Relaxed structures from a DFT study of Al in place of Hf at the 180° domain wall on (010) in polar orthorhombic (Pca21) Hf0.5Zr0.5O2

They can include metastable forms and reference structures, such as a clean host or a free molecule. Learned potentials proposed many of the starting structures, and made any amorphous part.

The defect with the wall at one place (AlHf35O144Zr36, charge -1), relaxed in r2SCAN+rVV10:
216
Lattice="5.0325 5.3034 0 -5.0325 5.3034 0 -0.0003 -0.0012 45.9899" pbc="T T T"
O -1.328 1.653 0.049
O -1.328 6.957 0.049
O 1.243 3.72 0.211
O 1.243 9.023 0.211
Zr -2.501 5.309 1.222
Zr 2.531 5.309 1.222
Hf 0.107 2.414 1.319
Hf 0.106 7.718 1.319
O -0.733 5.907 2.281
O 4.3 5.907 2.281
O -3.273 7.056 2.339
O 1.76 7.056 2.338
O -0.805 3.32 2.863
O -3.303 4.411 2.903
O 1.729 4.411 2.903
O -0.805 8.623 2.863
Hf 0.013 5.03 3.942
Hf 0.012 10.334 3.942
Zr -2.507 2.677 3.975
Zr 2.525 2.677 3.975
O -1.214 1.328 4.972
O -3.749 6.356 4.987
O 1.283 6.356 4.987
O -1.214 6.631 4.972
O 1.272 3.717 5.327
O -1.224 3.972 5.309
O 1.272 9.02 5.327
O -1.224 9.275 5.309
Hf 0.034 2.346 6.35
Zr -2.482 5.322 6.359
Zr 2.55 5.322 6.359
Hf 0.034 7.649 6.35
O -3.198 7.128 7.34
O 1.835 7.128 7.34
O -0.672 5.894 7.366
O 4.36 5.894 7.366
O -0.681 3.249 8.021
O -0.681 8.552 8.021
O -3.204 4.467 8.051
O 1.828 4.467 8.051
Zr -2.479 2.663 9.062
Hf 0.033 4.992 9.065
Zr -2.479 7.966 9.063
Hf 0.033 10.295 9.065
O -1.201 1.29 10.056
O -3.731 6.36 10.054
O 1.301 6.36 10.054
O -1.201 6.594 10.055
O 1.285 3.711 10.419
O -1.215 3.938 10.418
O 1.285 9.015 10.419
O -1.215 9.241 10.418
Hf 0.046 2.326 11.442
Hf 0.046 7.63 11.442
Zr -2.472 5.31 11.452
Zr 2.561 5.311 11.452
O -0.649 5.871 12.445
O 4.383 5.871 12.446
O -3.177 7.114 12.419
O 1.854 7.114 12.419
O -0.659 3.226 13.113
O -3.184 4.451 13.139
O 1.847 4.45 13.139
O -0.66 8.53 13.112
Zr -2.465 2.643 14.158
Hf 0.048 4.972 14.158
Zr -2.465 7.948 14.157
Hf 0.049 10.276 14.161
O -1.183 1.273 15.142
O -3.714 6.342 15.139
O 1.318 6.34 15.137
O -1.183 6.576 15.138
O 1.294 3.693 15.503
O -1.205 3.918 15.502
O 1.294 8.994 15.501
O -1.206 9.225 15.502
Hf 0.057 2.313 16.538
Zr -2.454 5.293 16.547
Zr 2.568 5.289 16.547
Hf 0.057 7.609 16.538
O -0.639 5.851 17.535
O 4.379 5.865 17.542
O -3.172 7.092 17.507
O 1.86 7.092 17.511
O -0.654 3.212 18.202
O -3.184 4.42 18.21
O 1.855 4.43 18.221
O -0.665 8.517 18.186
Hf 0.061 10.248 19.232
Zr -2.442 2.616 19.251
Hf 0.069 4.962 19.273
Zr -2.464 7.923 19.256
O -3.706 6.301 20.206
O 1.353 6.309 20.248
O -1.157 6.58 20.233
O -1.157 1.268 20.28
O 1.289 3.653 20.571
O -1.205 3.924 20.596
O 1.295 8.952 20.552
O -1.192 9.221 20.587
Zr -2.495 5.268 21.621
Hf 0.063 2.291 21.684
Zr 2.64 5.291 21.657
Hf 0.051 7.641 21.654
O -3.174 7.081 22.552
O -0.764 5.923 22.678
O 1.795 7.021 22.653
O 4.364 5.854 22.767
O -3.324 4.375 23.197
O 1.768 4.351 23.207
O -0.723 3.218 23.287
O -0.685 8.512 23.306
Hf 0.138 5.03 24.214
Al 0.161 10.169 24.154
Zr -2.506 2.671 24.34
Zr -2.514 7.934 24.304
O -3.862 6.253 25.121
O 1.199 6.384 25.311
O 3.791 4.423 25.413
O -1.331 4.37 25.481
O 1.229 3.679 25.595
O 1.208 9.014 25.558
O -1.454 6.99 25.808
O -1.456 1.744 25.884
Zr -2.755 5.398 26.639
Zr 2.446 5.382 26.683
Hf -0.243 8.315 26.802
Hf -0.266 3.05 26.878
O 3.132 3.657 27.837
O -4.473 4.813 27.781
O 0.606 4.821 27.791
O -1.921 3.69 27.893
O 0.634 2.091 28.402
O -1.922 6.278 28.433
O 0.617 7.421 28.41
O 3.126 6.267 28.466
Hf -0.161 0.363 29.446
Hf -0.181 5.675 29.41
Zr 2.377 2.7 29.454
Zr 2.36 8.003 29.471
O 1.097 4.057 30.494
O -1.395 4.321 30.525
O 3.634 4.313 30.51
O 1.094 9.37 30.498
O 1.075 1.412 30.84
O 1.066 6.71 30.84
O -1.423 1.658 30.869
O -1.428 6.968 30.86
Hf -0.152 3.025 31.839
Zr -2.677 5.357 31.842
Zr 2.348 5.353 31.835
Hf -0.156 8.323 31.843
O -1.951 3.546 32.87
O 3.082 3.545 32.867
O -4.474 4.763 32.893
O 0.561 4.763 32.896
O 0.549 2.117 33.552
O -1.956 6.185 33.581
O 3.071 6.182 33.581
O 0.548 7.421 33.553
Zr 2.364 2.684 34.545
Zr 2.365 7.986 34.544
Hf -0.156 0.362 34.554
Hf -0.153 5.665 34.558
O 1.109 4.053 35.587
O -1.391 4.283 35.587
O 3.641 4.282 35.586
O 1.108 9.357 35.586
O 1.089 1.397 35.947
O -1.412 1.634 35.948
O 1.089 6.7 35.949
O -1.412 6.938 35.949
Hf -0.142 3 36.934
Zr -2.663 5.331 36.935
Zr 2.371 5.33 36.936
Hf -0.142 8.304 36.934
O -1.935 3.527 37.954
O 3.098 3.527 37.954
O -4.458 4.742 37.984
O 0.574 4.741 37.984
O 0.562 2.098 38.638
O 0.562 7.401 38.638
O -1.946 6.167 38.664
O 3.087 6.167 38.664
Hf -0.145 0.343 39.648
Zr 2.371 2.67 39.639
Hf -0.145 5.646 39.648
Zr 2.371 7.974 39.64
O 1.116 4.02 40.696
O -1.38 4.275 40.679
O 3.653 4.275 40.679
O 1.116 9.323 40.696
O 1.1 1.36 41.033
O -1.397 1.637 41.018
O 1.099 6.663 41.033
O -1.397 6.94 41.018
Zr -2.637 5.315 42.023
Zr 2.395 5.315 42.023
Hf -0.124 2.962 42.058
Hf -0.124 8.265 42.058
O -1.836 3.585 43.105
O 3.196 3.584 43.105
O -4.335 4.67 43.143
O 0.698 4.67 43.143
O 0.618 2.085 43.724
O -1.875 6.241 43.665
O 3.157 6.241 43.665
O 0.618 7.389 43.724
Hf -0.223 0.274 44.678
Hf -0.223 5.577 44.678
Zr 2.388 2.683 44.778
Zr 2.388 7.986 44.778
O -1.347 4.269 45.799
O 3.685 4.269 45.799
O -3.824 6.336 45.955
O 1.208 6.336 45.955

The defect with the wall at one place (AlHf35O144Zr36, charge -1), relaxed in r2SCAN+rVV10:
216
Lattice="5.0325 5.3034 0 -5.0325 5.3034 0 -0.0003 -0.0012 45.9899" pbc="T T T"
O -1.269 4.186 0.041
O 3.764 4.186 0.04
O -3.839 6.368 0.019
O 1.194 6.369 0.02
Hf 0.015 2.585 1.217
Zr -2.458 5.419 1.245
Zr 2.574 5.419 1.245
Hf 0.015 7.888 1.217
O -0.784 0.829 2.315
O 1.727 1.985 2.274
O -0.784 6.132 2.315
O 1.727 7.288 2.274
O -0.823 3.508 2.83
O -0.823 8.811 2.83
O -3.344 4.601 2.876
O 1.689 4.601 2.876
Zr -2.527 2.828 3.918
Zr 2.505 2.828 3.918
Hf -0.015 5.197 3.937
Hf -0.015 10.501 3.937
O -1.241 1.503 4.968
O -3.772 6.524 4.966
O 1.261 6.524 4.965
O -1.241 6.807 4.968
O 1.258 3.88 5.295
O -1.242 4.146 5.296
O 3.79 4.146 5.296
O 1.258 9.183 5.295
Hf 0.015 2.526 6.327
Zr -2.501 5.495 6.334
Zr 2.532 5.495 6.334
Hf 0.015 7.829 6.327
O 1.812 1.998 7.329
O 1.812 7.302 7.329
O -0.694 0.77 7.356
O -0.694 6.073 7.356
O -0.695 3.427 8.008
O -3.221 4.643 8.035
O 1.811 4.643 8.035
O -0.695 8.731 8.008
Zr -2.491 2.842 9.04
Zr 2.541 2.842 9.04
Hf 0.022 5.173 9.046
Hf 0.022 10.477 9.045
O -1.214 1.475 10.049
O -3.745 6.541 10.047
O 1.288 6.541 10.047
O -1.214 6.779 10.049
O 1.28 3.892 10.408
O -1.222 4.123 10.408
O 3.811 4.123 10.408
O 1.28 9.196 10.408
Hf 0.037 2.514 11.428
Zr -2.479 5.496 11.435
Zr 2.554 5.496 11.435
Hf 0.037 7.818 11.427
O -0.66 0.759 12.443
O 1.846 1.998 12.415
O -0.66 6.062 12.441
O 1.845 7.301 12.415
O -0.662 3.417 13.107
O -3.187 4.642 13.134
O 1.844 4.642 13.133
O -0.661 8.721 13.107
Zr -2.466 2.837 14.144
Zr 2.568 2.838 14.143
Hf 0.048 5.167 14.146
Hf 0.049 10.47 14.15
O -1.184 1.47 15.142
O -3.717 6.537 15.141
O 1.317 6.535 15.137
O -1.185 6.773 15.138
O 1.3 3.887 15.5
O -1.2 4.116 15.501
O 3.831 4.12 15.499
O 1.3 9.19 15.5
Hf 0.06 2.513 16.53
Zr -2.45 5.492 16.539
Zr 2.572 5.49 16.537
Hf 0.061 7.809 16.533
O -0.653 0.766 17.547
O 1.86 1.987 17.512
O -0.635 6.053 17.535
O 1.865 7.295 17.515
O -0.645 3.414 18.205
O -3.171 4.627 18.217
O 1.859 4.632 18.218
O -0.652 8.721 18.188
Zr -2.429 2.826 19.246
Zr 2.577 2.831 19.247
Hf 0.075 10.463 19.232
Hf 0.079 5.164 19.266
O -3.699 6.513 20.232
O -1.151 6.781 20.227
O -1.145 1.483 20.29
O 1.361 6.516 20.251
O 1.305 3.86 20.573
O -1.188 4.136 20.608
O 3.851 4.133 20.576
O 1.316 9.168 20.566
Zr -2.472 5.484 21.641
Hf 0.073 7.83 21.61
Hf 0.077 2.507 21.68
Zr 2.653 5.501 21.674
O 1.868 2.015 22.577
O 1.813 7.268 22.639
O -0.739 6.151 22.697
O -0.666 0.79 22.805
O 1.746 4.632 23.225
O -0.647 8.79 23.233
O -0.718 3.448 23.291
O -3.263 4.657 23.264
Zr 2.641 2.912 24.243
Al 0.16 10.351 24.185
Zr -2.453 2.84 24.319
Hf 0.06 5.212 24.287
O 1.016 1.13 25.307
O 3.825 4.508 25.419
O 1.163 6.503 25.413
O 1.218 9.136 25.507
O 1.296 3.822 25.551
O -1.251 4.396 25.636
O -1.395 7.025 25.581
O -1.52 1.835 25.836
Zr -2.748 5.492 26.633
Zr 2.509 5.405 26.72
Hf 0.028 8.022 26.74
Hf -0.003 2.777 26.751
O 1.133 1.611 27.986
O -3.816 4.283 27.988
O 1.221 4.314 28.02
O -1.307 8.895 27.99
O 1.115 6.934 28.065
O -1.172 3.53 28.235
O -1.461 6.228 28.169
O 3.576 6.192 28.309
Hf -0.081 5.239 29.28
Zr -2.545 7.885 29.303
Hf -0.012 10.523 29.316
Zr 2.503 7.838 29.365
O 1.192 3.674 30.545
O 3.716 4.184 30.533
O 1.187 8.984 30.54
O -1.314 4.222 30.627
O -3.979 6.359 30.644
O 1.037 6.344 30.691
O -1.481 6.854 30.771
O 3.544 6.84 30.871
Hf -0.141 2.774 31.838
Zr -2.675 5.184 31.836
Zr 2.371 5.164 31.816
Hf -0.139 8.036 31.818
O -1.845 3.381 32.934
O 3.188 3.36 32.891
O 0.665 4.499 32.923
O 0.639 9.806 32.897
O 0.68 1.832 33.465
O -1.841 6.009 33.524
O 3.169 5.989 33.544
O 0.667 7.148 33.481
Hf -0.105 0.121 34.523
Hf -0.098 5.427 34.532
Zr -2.612 7.784 34.516
Zr 2.418 7.773 34.525
O 1.16 3.815 35.592
O -1.337 4.089 35.607
O 3.693 4.082 35.596
O 1.158 9.121 35.588
O -3.902 6.467 35.917
O 1.128 6.465 35.931
O -1.37 6.741 35.926
O 3.666 6.736 35.935
Hf -0.095 2.78 36.927
Zr -2.618 5.127 36.928
Zr 2.419 5.122 36.931
Hf -0.094 8.082 36.925
O -1.869 3.324 37.968
O 0.642 4.519 37.995
O -1.868 8.627 37.966
O 0.637 9.825 37.99
O 0.627 1.879 38.629
O 0.624 7.185 38.631
O -1.88 5.964 38.656
O 3.151 5.962 38.658
Hf -0.093 0.127 39.642
Hf -0.093 5.431 39.641
Zr -2.61 7.767 39.633
Zr 2.422 7.767 39.633
O 1.176 3.808 40.705
O -1.324 4.082 40.705
O 3.708 4.081 40.704
O 1.175 9.112 40.703
O -1.35 1.44 41.027
O -3.881 6.447 41.024
O 1.151 6.446 41.025
O -1.351 6.744 41.026
Hf -0.064 2.759 42.034
Hf -0.064 8.062 42.034
Zr -2.584 5.131 42.054
Zr 2.448 5.13 42.054
O -1.747 3.369 43.129
O -1.747 8.673 43.129
O 0.767 4.432 43.181
O 0.767 9.735 43.18
O 0.696 1.818 43.671
O -1.815 5.976 43.716
O 3.217 5.976 43.716
O 0.696 7.122 43.671
Zr 2.359 2.541 44.719
Zr 2.359 7.845 44.719
Hf -0.109 5.374 44.753
Hf 4.924 5.374 44.752
O -1.305 1.595 45.97
O 1.22 3.777 45.976
O -1.305 6.899 45.97
O 1.22 9.081 45.976
